Relaxed point defects in Ag2SiSe3 (Cmc21)

Each is one defect in a periodic cell, named by the atoms that it adds and removes. Nearby atoms may have rearranged, and its site needn't be the most stable one. Unless it was free, the lattice is the bulk crystal's, which may come from another functional.

Zn in place of one Si atom (Ag16Se24Si7Zn, charge -1, atomic moments summing to 0.8 μB), relaxed in r2SCAN+rVV10:
48
Lattice="0 7.3331 -6.6349 0 7.3331 6.6349 11.9217 0 0" pbc="T T T"
Se 5.943 8.283 -4.519
Se 2.076 8.78 -4.192
Se 4.035 5.14 -4.113
Se 7.853 5.129 -4.118
Se 9.879 8.776 -4.126
Si 5.946 6.156 -3.601
Zn 0.025 9.766 -3.591
Ag 10.179 6.377 -3.343
Ag 1.716 6.46 -3.28
Ag 4.258 10.017 -3.332
Ag 7.662 9.975 -3.328
Se 5.971 6.301 -1.193
Se 11.844 2.751 -1.104
Se 0.028 9.969 -1.068
Se 7.865 2.146 -0.768
Se 4.064 2.163 -0.825
Se 1.911 5.875 -0.775
Se 10.004 5.911 -0.798
Se 4.033 9.455 -0.789
Se 7.869 9.478 -0.769
Se 10.048 13.122 -0.839
Se 1.872 13.174 -0.745
Si 5.952 1.12 -0.275
Si 5.956 8.441 -0.286
Si 11.905 4.903 -0.162
Si 0.001 12.044 -0.209
Ag 1.659 1.009 -0.064
Ag 10.199 0.872 0.036
Ag 4.201 4.622 -0.001
Ag 7.748 4.626 0.011
Ag 4.166 11.942 -0.039
Ag 7.736 11.967 -0.043
Ag 1.666 8.294 0.131
Ag 10.255 8.327 0.108
Se 11.912 4.712 2.107
Se 5.972 8.274 2.113
Se 0.027 12.049 2.198
Se 7.863 5.131 2.574
Se 4.011 5.165 2.551
Se 9.988 8.912 2.631
Se 1.898 8.871 2.662
Si 5.941 6.151 3.059
Ag 10.258 6.401 3.223
Si 11.91 9.937 3.154
Ag 1.601 6.379 3.343
Ag 4.338 10.026 3.273
Ag 7.571 10.037 3.345
Se 5.946 6.311 5.46

Zn in place of one Si atom (Ag16Se24Si7Zn, charge +1, atomic moments summing to 0.8 μB), relaxed in r2SCAN+rVV10:
48
Lattice="0 7.3331 -6.6349 0 7.3331 6.6349 11.9217 0 0" pbc="T T T"
Se 1.21 8.474 -4.507
Se 10.699 8.502 -4.531
Se 5.817 8.362 -4.417
Se 4.094 5.107 -4.2
Se 7.799 5.159 -4.18
Si 5.928 6.2 -3.555
Ag 1.911 6.296 -3.354
Zn 11.919 10.346 -3.402
Ag 9.968 6.363 -3.348
Ag 7.446 10.114 -3.214
Ag 4.434 10.317 -3.064
Se 5.93 6.214 -1.161
Se 11.919 2.764 -1.105
Se 11.906 9.904 -1.051
Se 1.925 5.922 -0.816
Se 10.011 5.905 -0.821
Se 7.928 9.331 -0.814
Se 4.05 2.19 -0.725
Se 4.034 9.362 -0.737
Se 1.962 12.934 -0.695
Se 9.988 12.958 -0.736
Se 7.846 2.23 -0.623
Ag 1.756 0.829 -0.479
Ag 10.115 0.845 -0.513
Si 5.984 8.355 -0.265
Si 5.945 1.147 -0.168
Si 0.01 4.95 -0.181
Ag 4.484 11.848 -0.124
Ag 7.586 11.779 -0.078
Si 0.002 11.978 -0.149
Ag 4.108 4.648 0.069
Ag 7.779 4.729 0.064
Ag 10.277 8.242 0.211
Ag 1.633 8.265 0.184
Se 0.04 5.066 2.121
Se 6.05 8.34 2.136
Se 11.886 12.056 2.22
Se 7.907 5.168 2.619
Se 4.008 5.285 2.583
Se 1.935 8.969 2.641
Se 9.968 8.965 2.663
Si 5.981 6.225 3.069
Si 11.914 9.971 3.157
Ag 4.409 10.067 3.399
Ag 10.188 6.566 3.523
Ag 7.567 10.141 3.498
Ag 1.711 6.635 3.631
Se 6.053 6.378 5.472

Mn in place of one Si atom (Ag16MnSe24Si7, charge +3, atomic moments summing to 2.2 μB), loosely relaxed in r2SCAN+rVV10:
48
Lattice="0 7.3331 -6.6349 0 7.3331 6.6349 11.9217 0 0" pbc="T T T"
Se 5.968 8.379 -4.459
Se 7.834 5.165 -4.18
Se 9.959 8.742 -4.202
Se 1.963 8.804 -4.237
Se 4.07 5.156 -4.13
Si 5.958 6.237 -3.559
Mn 11.913 9.85 -3.52
Ag 10.041 6.349 -3.354
Ag 1.863 6.421 -3.365
Ag 4.132 9.972 -3.306
Ag 7.816 9.983 -3.304
Se 5.947 6.308 -1.16
Se 11.918 2.706 -1.101
Se 0.007 9.942 -1.043
Se 4.059 2.23 -0.777
Se 7.842 2.238 -0.796
Se 1.921 5.887 -0.827
Se 9.993 5.894 -0.809
Se 7.927 9.439 -0.76
Se 1.909 13.083 -0.787
Se 10.039 13.101 -0.751
Se 4.019 9.476 -0.743
Si 5.965 8.446 -0.274
Si 5.957 1.16 -0.226
Si 11.916 4.867 -0.233
Si 0.014 12.035 -0.154
Ag 1.809 0.904 -0.13
Ag 10.075 0.943 -0.116
Ag 7.664 11.92 -0.1
Ag 4.285 11.952 -0.052
Ag 4.194 4.675 0.064
Ag 7.706 4.675 0.069
Ag 1.666 8.252 0.151
Ag 10.286 8.252 0.169
Se 11.873 4.706 2.083
Se 5.958 8.3 2.128
Se 0.017 12.071 2.244
Se 4.031 5.146 2.613
Se 7.904 5.155 2.603
Se 1.923 8.863 2.646
Se 9.995 8.884 2.657
Si 5.967 6.19 3.09
Si 0.004 9.932 3.158
Ag 1.646 6.362 3.299
Ag 10.262 6.406 3.348
Ag 4.306 10.043 3.303
Ag 7.592 10.071 3.285
Se 5.972 6.371 5.48

Mn in place of one Si atom (Ag16MnSe24Si7, charge +1, atomic moments summing to 2.2 μB), relaxed in r2SCAN+rVV10:
48
Lattice="0 7.3331 -6.6349 0 7.3331 6.6349 11.9217 0 0" pbc="T T T"
Se 5.959 8.331 -4.475
Se 7.823 5.112 -4.159
Se 9.969 8.735 -4.163
Se 1.969 8.776 -4.201
Se 4.075 5.138 -4.122
Si 5.961 6.188 -3.564
Mn 0.003 9.85 -3.529
Ag 10.049 6.315 -3.396
Ag 1.866 6.401 -3.314
Ag 7.778 9.936 -3.329
Ag 4.166 9.963 -3.329
Se 5.981 6.298 -1.172
Se 11.877 2.736 -1.112
Se 0.056 9.986 -1.057
Se 4.082 2.233 -0.79
Se 7.84 2.233 -0.77
Se 1.918 5.919 -0.78
Se 10.014 5.944 -0.828
Se 4.03 9.448 -0.773
Se 7.89 9.471 -0.763
Se 10.036 13.111 -0.769
Se 1.898 13.15 -0.741
Si 5.964 8.441 -0.282
Si 5.957 1.147 -0.24
Si 11.911 4.905 -0.226
Si 0.015 12.081 -0.158
Ag 10.078 0.933 -0.075
Ag 1.794 1 -0.122
Ag 7.662 11.955 -0.086
Ag 4.236 11.924 -0.041
Ag 4.22 4.686 0.051
Ag 7.762 4.698 0.07
Ag 10.287 8.342 0.091
Ag 1.663 8.309 0.174
Se 11.875 4.721 2.075
Se 5.968 8.266 2.121
Se 0.041 12.073 2.242
Se 4.016 5.139 2.6
Se 7.885 5.126 2.625
Se 10.005 8.883 2.607
Se 1.909 8.848 2.687
Si 5.948 6.15 3.082
Si 11.917 9.925 3.151
Ag 1.62 6.34 3.342
Ag 10.244 6.406 3.331
Ag 4.321 10.018 3.274
Ag 7.61 10.005 3.302
Se 5.937 6.352 5.475

Mn in place of one Si atom (Ag16MnSe24Si7, charge -1, atomic moments summing to 3.7 μB), relaxed in r2SCAN+rVV10:
48
Lattice="0 7.3331 -6.6349 0 7.3331 6.6349 11.9217 0 0" pbc="T T T"
Se 5.955 8.328 -4.458
Se 1.87 8.685 -4.155
Se 10.07 8.737 -4.237
Se 4.09 5.115 -4.135
Se 7.849 5.116 -4.121
Si 5.968 6.173 -3.577
Mn 0.015 9.973 -3.498
Ag 10.121 6.353 -3.376
Ag 4.05 9.92 -3.412
Ag 7.874 9.877 -3.385
Ag 1.831 6.295 -3.296
Se 5.963 6.296 -1.18
Se 11.902 2.784 -1.12
Se 0.045 9.969 -1.004
Se 4.046 2.161 -0.756
Se 9.99 5.925 -0.825
Se 4.059 9.467 -0.812
Se 7.879 9.478 -0.783
Se 10.035 13.084 -0.81
Se 1.889 13.155 -0.76
Se 7.861 2.185 -0.731
Se 1.93 5.915 -0.748
Si 5.968 8.448 -0.292
Si 5.957 1.142 -0.231
Si 11.906 4.952 -0.206
Si 0.014 12.069 -0.181
Ag 10.224 0.904 -0.132
Ag 1.652 0.974 -0.055
Ag 4.215 11.947 -0.068
Ag 4.197 4.634 0.031
Ag 7.681 11.954 -0.047
Ag 7.747 4.67 0.053
Ag 10.229 8.321 0.114
Ag 1.747 8.326 0.171
Se 11.869 4.846 2.078
Se 5.966 8.266 2.114
Se 0.018 12.055 2.207
Se 4.031 5.135 2.587
Se 7.878 5.106 2.62
Se 9.98 8.958 2.619
Se 1.921 8.896 2.689
Si 5.958 6.142 3.069
Si 11.919 9.944 3.147
Ag 1.67 6.391 3.329
Ag 10.184 6.479 3.3
Ag 4.36 10.021 3.35
Ag 7.537 10.029 3.378
Se 5.961 6.347 5.471

Mn in place of one Si atom (Ag16MnSe24Si7, charge -3, atomic moments summing to 3.9 μB), loosely relaxed in r2SCAN+rVV10:
48
Lattice="0 7.3331 -6.6349 0 7.3331 6.6349 11.9217 0 0" pbc="T T T"
Ag 2.002 7.903 -6.044
Se 6.127 8.208 -4.483
Se 4.069 5.048 -4.145
Se 7.794 4.955 -4.119
Se 2.153 8.937 -3.754
Se 9.793 8.949 -3.809
Ag 9.991 6.42 -3.661
Si 5.952 6.084 -3.588
Ag 1.822 6.416 -3.513
Ag 4.532 10.023 -3.355
Ag 7.537 10.203 -3.149
Se 11.898 10.12 -1.256
Se 5.927 6.273 -1.172
Se 10.082 5.802 -1.013
Se 1.861 5.884 -0.89
Se 1.872 13.218 -0.904
Se 10.036 13.224 -0.907
Se 4.065 9.466 -0.782
Se 4.029 2.103 -0.662
Se 7.873 2.178 -0.688
Se 7.899 9.376 -0.68
Se 0.068 2.54 -0.638
Si 11.914 12.094 -0.255
Si 5.972 1.122 -0.225
Si 0.007 4.807 -0.174
Si 5.946 8.433 -0.238
Ag 7.851 4.727 -0.054
Ag 10.495 8.209 -0.102
Ag 1.52 8.358 -0.051
Ag 7.824 11.921 -0.117
Ag 4.124 11.984 -0.117
Ag 4.052 4.645 -0.029
Ag 9.951 0.683 0.471
Mn 0.027 2.363 2.012
Se 11.881 4.875 2.096
Se 11.914 12.169 2.062
Se 5.862 8.336 2.179
Se 10.044 9.006 2.399
Se 7.873 5.235 2.524
Se 1.838 8.986 2.496
Se 4.049 5.155 2.561
Si 5.943 6.207 3.055
Ag 1.659 6.535 3.205
Ag 10.241 6.603 3.226
Si 11.884 10.076 3.25
Ag 7.716 9.824 3.389
Ag 4.112 9.967 3.45
Se 5.99 6.321 5.466

Mn in place of one Si atom (Ag16MnSe24Si7, charge -2, atomic moments summing to 4.5 μB), loosely relaxed in r2SCAN+rVV10:
48
Lattice="0 7.3331 -6.6349 0 7.3331 6.6349 11.9217 0 0" pbc="T T T"
Se 5.961 8.26 -4.494
Se 9.84 8.8 -4.208
Se 4.083 5.086 -4.146
Se 7.871 5.092 -4.095
Se 2.099 8.751 -4.147
Si 5.969 6.135 -3.608
Mn 0.013 9.81 -3.531
Ag 10.166 6.44 -3.375
Ag 4.227 10.025 -3.374
Ag 1.803 6.379 -3.336
Ag 7.692 9.97 -3.314
Se 5.968 6.304 -1.194
Se 11.869 2.785 -1.106
Se 0.049 9.941 -0.983
Se 10.05 13.083 -0.867
Se 4.037 2.124 -0.754
Se 1.931 5.91 -0.794
Se 10.014 5.931 -0.834
Se 4.056 9.455 -0.805
Se 1.855 13.181 -0.782
Se 7.866 2.148 -0.731
Se 7.875 9.486 -0.749
Si 5.966 8.454 -0.285
Si 5.955 1.12 -0.237
Si 0.001 4.948 -0.184
Si 0.006 12.042 -0.196
Ag 4.152 11.954 -0.094
Ag 10.263 0.848 -0.017
Ag 1.555 0.976 0.033
Ag 4.188 4.615 -0.015
Ag 7.764 4.655 -0.003
Ag 7.721 11.986 -0.029
Ag 10.228 8.316 0.146
Ag 1.743 8.297 0.196
Se 11.91 4.774 2.076
Se 5.969 8.278 2.12
Se 0.012 12.071 2.201
Se 4.041 5.174 2.546
Se 7.871 5.127 2.576
Se 1.922 8.915 2.707
Se 9.985 8.959 2.652
Si 5.964 6.161 3.061
Ag 10.229 6.446 3.211
Si 11.919 9.964 3.163
Ag 1.649 6.394 3.286
Ag 4.395 10.025 3.383
Ag 7.505 10.027 3.406
Se 5.957 6.322 5.462

Mn in place of one Si atom (Ag16MnSe24Si7, atomic moments summing to 2.9 μB), loosely relaxed in r2SCAN+rVV10:
48
Lattice="0 7.3331 -6.6349 0 7.3331 6.6349 11.9217 0 0" pbc="T T T"
Se 5.953 8.33 -4.484
Se 1.925 8.77 -4.159
Se 9.99 8.766 -4.171
Se 4.069 5.145 -4.118
Se 7.839 5.129 -4.148
Si 5.964 6.187 -3.575
Mn 11.913 9.876 -3.508
Ag 10.086 6.337 -3.362
Ag 4.173 9.964 -3.356
Ag 1.843 6.374 -3.277
Ag 7.751 9.934 -3.339
Se 5.979 6.304 -1.182
Se 11.889 2.731 -1.117
Se 0.044 10.005 -1.037
Se 4.062 2.2 -0.789
Se 7.85 2.211 -0.769
Se 9.998 5.918 -0.8
Se 4.045 9.458 -0.786
Se 7.886 9.472 -0.762
Se 10.03 13.122 -0.792
Se 1.9 13.166 -0.751
Se 1.929 5.898 -0.739
Si 5.955 1.156 -0.259
Si 5.966 8.444 -0.278
Si 11.911 4.9 -0.247
Si 0.012 12.108 -0.166
Ag 10.126 0.924 -0.068
Ag 1.745 0.985 -0.062
Ag 7.668 11.956 -0.076
Ag 4.228 4.658 0.028
Ag 4.225 11.932 -0.038
Ag 7.743 4.675 0.056
Ag 1.672 8.318 0.149
Ag 10.286 8.328 0.089
Se 11.899 4.71 2.062
Se 5.968 8.273 2.125
Se 0.028 12.059 2.231
Se 4.027 5.146 2.579
Se 7.884 5.126 2.615
Se 10.005 8.887 2.606
Se 1.91 8.855 2.67
Si 5.955 6.152 3.078
Si 11.919 9.917 3.148
Ag 1.626 6.352 3.329
Ag 10.269 6.398 3.299
Ag 4.313 10.019 3.293
Ag 7.606 10.02 3.32
Se 5.942 6.351 5.473

Mn in place of one Si atom (Ag16MnSe24Si7, charge +2, atomic moments summing to 1.4 μB), loosely relaxed in r2SCAN+rVV10:
48
Lattice="0 7.3331 -6.6349 0 7.3331 6.6349 11.9217 0 0" pbc="T T T"
Se 5.97 8.36 -4.458
Se 7.834 5.145 -4.162
Se 10.002 8.746 -4.195
Se 1.932 8.805 -4.203
Se 4.063 5.156 -4.123
Si 5.959 6.213 -3.565
Mn 11.913 9.866 -3.526
Ag 10.061 6.33 -3.367
Ag 1.846 6.404 -3.337
Ag 4.15 9.967 -3.323
Ag 7.808 9.955 -3.31
Se 5.96 6.305 -1.172
Se 11.906 2.71 -1.101
Se 0.016 9.968 -1.067
Se 4.063 2.225 -0.775
Se 7.841 2.247 -0.776
Se 1.927 5.89 -0.799
Se 9.992 5.897 -0.813
Se 7.908 9.445 -0.756
Se 4.029 9.47 -0.76
Se 1.919 13.111 -0.778
Se 10.032 13.099 -0.769
Si 5.962 8.438 -0.271
Si 5.957 1.164 -0.226
Si 11.914 4.879 -0.249
Si 0.021 12.077 -0.172
Ag 1.806 0.928 -0.114
Ag 10.066 0.928 -0.119
Ag 7.659 11.927 -0.086
Ag 4.284 11.945 -0.034
Ag 4.222 4.676 0.056
Ag 7.706 4.691 0.083
Ag 1.66 8.275 0.147
Ag 10.302 8.272 0.142
Se 11.861 4.706 2.079
Se 5.957 8.289 2.133
Se 0.031 12.051 2.228
Se 4.032 5.147 2.599
Se 7.896 5.143 2.62
Se 1.913 8.857 2.644
Se 9.994 8.9 2.62
Si 5.962 6.176 3.092
Si 0 9.917 3.157
Ag 1.64 6.355 3.305
Ag 10.252 6.434 3.343
Ag 4.306 10.038 3.303
Ag 7.584 10.048 3.306
Se 5.966 6.373 5.486
